Relaxed point defects in V2CuC (P63/mmc)

Each is one defect in a periodic cell, named by the atoms that it adds and removes. Nearby atoms may have rearranged, and its site needn't be the most stable one. Unless it was free, the lattice is the bulk crystal's, which may come from another functional.

One C vacancy (C23Cu24V48), relaxed in r2SCAN:
95
Lattice="-8.5806 -4.954 0 8.5806 -4.954 0 0 0 12.7909" pbc="T T T"
C -1.42 -7.449 0
C 1.42 -7.449 0
C -5.741 -4.954 0
C -2.86 -4.954 0
C 0 -4.954 0
C 2.86 -4.954 0
C 5.741 -4.954 0
C -4.29 -2.477 0
C -1.42 -2.459 0
C 1.42 -2.459 0
C 4.29 -2.477 0
V -2.855 -6.614 1.107
V 0 -6.627 1.1
V 2.855 -6.614 1.107
V -7.196 -4.155 1.134
V 7.196 -4.155 1.134
V -4.3 -4.128 1.107
V -1.425 -4.12 1.107
V 1.425 -4.12 1.107
V 4.3 -4.128 1.107
V -2.841 -1.641 1.1
V 0 -1.598 1.134
V 2.841 -1.641 1.1
Cu 0 -8.258 3.198
Cu -4.286 -5.785 3.192
Cu -1.428 -5.773 3.192
Cu 1.428 -5.773 3.192
Cu 4.286 -5.785 3.192
Cu -5.745 -3.317 3.199
Cu -2.867 -3.304 3.192
Cu 0 -3.275 3.199
Cu 2.867 -3.304 3.192
Cu 5.745 -3.317 3.199
Cu -1.429 -0.825 3.198
Cu 1.429 -0.825 3.198
V -2.861 -6.606 5.282
V 0 -6.606 5.284
V 2.861 -6.606 5.282
V -7.152 -4.129 5.29
V -4.29 -4.127 5.282
V -1.429 -4.129 5.282
V 1.429 -4.129 5.282
V 4.29 -4.127 5.282
V 7.152 -4.129 5.29
V -2.86 -1.651 5.284
V 0 -1.65 5.29
V 2.86 -1.651 5.284
C -1.431 -7.43 6.395
C 1.431 -7.43 6.395
C -5.719 -4.954 6.395
C -2.86 -4.954 6.395
C 0 -4.954 6.395
C 2.86 -4.954 6.395
C 5.719 -4.954 6.395
C -4.29 -2.477 6.395
C -1.431 -2.478 6.395
C 1.431 -2.478 6.395
C 4.29 -2.477 6.395
C 0 0 6.395
V 0 -8.258 7.501
V -4.29 -5.781 7.509
V -1.429 -5.779 7.509
V 1.429 -5.779 7.509
V 4.29 -5.781 7.509
V -5.721 -3.303 7.507
V -2.861 -3.302 7.509
V 0 -3.302 7.507
V 2.861 -3.302 7.509
V 5.721 -3.303 7.507
V -1.429 -0.825 7.501
V 1.429 -0.825 7.501
Cu -2.867 -6.604 9.599
Cu 0 -6.633 9.592
Cu 2.867 -6.604 9.599
Cu -7.152 -4.129 9.593
Cu -4.286 -4.123 9.599
Cu -1.428 -4.135 9.599
Cu 1.428 -4.135 9.599
Cu 4.286 -4.123 9.599
Cu 7.152 -4.129 9.593
Cu 0 -1.65 9.593
Cu -2.836 -1.637 9.592
Cu 2.836 -1.637 9.592
V 0 -8.31 11.657
V -4.3 -5.78 11.684
V -1.425 -5.788 11.684
V 1.425 -5.788 11.684
V 4.3 -5.78 11.684
V -5.739 -3.313 11.691
V -2.855 -3.294 11.684
V 0 -3.281 11.691
V 2.855 -3.294 11.684
V 5.739 -3.313 11.691
V -1.384 -0.799 11.657
V 1.384 -0.799 11.657
